Relaxed structures from a DFT study of Li on Ti's site in TiSi2 (Fddd)

They can include metastable forms and reference structures, such as a clean host or a free molecule. Learned potentials proposed many of the starting structures, and made any amorphous part.

A periodic cell (LiSi64Ti31), relaxed in PBEsol:
96
Lattice="0 8.1787 -8.4994 0 -8.1787 -8.4994 -9.5211 8.1787 0" pbc="T T T"
Si -1.191 -0.715 -14.876
Ti -1.191 2.047 -14.876
Si -3.58 3.385 -14.877
Si -5.96 4.802 -14.876
Ti -8.333 6.146 -14.874
Si -8.324 8.887 -14.878
Si 0 -2.765 -12.756
Si -2.379 -1.327 -12.751
Si -2.386 1.338 -12.757
Si -4.763 2.757 -12.758
Ti -7.159 4.076 -12.754
Ti -2.389 4.087 -12.759
Si -4.766 5.423 -12.753
Si -7.137 6.849 -12.753
Ti -9.515 8.185 -12.759
Si -7.14 9.514 -12.758
Si -9.518 10.934 -12.757
Si -1.188 -4.807 -10.612
Ti -1.194 -2.043 -10.626
Si -3.57 -0.7 -10.633
Si -5.952 0.705 -10.626
Si -1.188 0.721 -10.64
Ti -8.337 2.049 -10.621
Ti -3.566 2.049 -10.631
Si -5.952 3.377 -10.626
Si -1.194 3.371 -10.64
Si -8.337 4.797 -10.624
Si -3.567 4.797 -10.629
Ti -5.952 6.136 -10.626
Ti -1.188 6.136 -10.626
Si -8.337 7.474 -10.628
Si -3.567 7.474 -10.624
Si -5.952 8.895 -10.626
Ti -8.337 10.223 -10.631
Si -8.334 12.971 -10.633
Si -2.386 -5.423 -8.495
Ti -4.761 -4.084 -8.501
Si -2.38 -2.759 -8.501
Si -4.757 -1.337 -8.5
Si 0 -1.321 -8.496
Ti -7.143 -0.002 -8.501
Ti -2.379 -0.016 -8.516
Si -9.518 1.337 -8.495
Si -4.76 1.342 -8.511
Si -0.033 1.34 -8.513
Si -7.14 2.757 -8.494
Si -2.35 2.752 -8.513
Ti -9.514 4.087 -8.493
Ti -4.745 4.076 -8.498
Ti -0.003 4.108 -8.516
Si -7.137 5.423 -8.499
Si -2.383 5.413 -8.496
Si -4.766 6.849 -8.499
Si -0.003 6.852 -8.501
Ti -7.159 8.196 -8.498
Ti -2.389 8.185 -8.493
Si -4.763 9.514 -8.494
Si -7.144 10.93 -8.51
Si -7.146 13.609 -8.5
Si -1.191 -3.37 -6.376
Ti -3.571 -2.053 -6.374
Si -1.191 -0.755 -6.376
Si -5.943 -0.709 -6.376
Si -3.59 0.685 -6.388
Ti -5.931 2.047 -6.376
Li -1.191 2.047 -6.375
Si -8.323 3.385 -6.374
Si -3.59 3.408 -6.364
Si -5.943 4.802 -6.376
Si -1.191 4.848 -6.376
Ti -8.333 6.125 -6.378
Ti -3.571 6.146 -6.378
Si -5.96 7.47 -6.376
Si -8.313 8.864 -6.364
Si -3.58 8.887 -6.374
Ti -5.972 10.225 -6.376
Si -8.313 11.587 -6.388
Si -0.003 -2.759 -4.252
Si -2.382 -1.321 -4.256
Ti -4.745 0.017 -4.255
Ti -7.142 4.095 -4.251
Si -4.757 5.43 -4.253
Si -7.146 6.841 -4.253
Ti -4.761 8.177 -4.251
Ti -0.003 -0.016 -4.237
Si -2.35 1.341 -4.24
Si -4.76 2.751 -4.242
Si -0.033 2.752 -4.24
Ti -2.379 4.109 -4.237
Si -7.143 9.521 -4.242
Si -1.194 0.722 -2.113
Ti -3.566 2.044 -2.122
Si -5.952 3.388 -2.126
Si -3.57 4.792 -2.12
Ti -5.952 6.136 -2.126
Si -8.334 7.479 -2.12
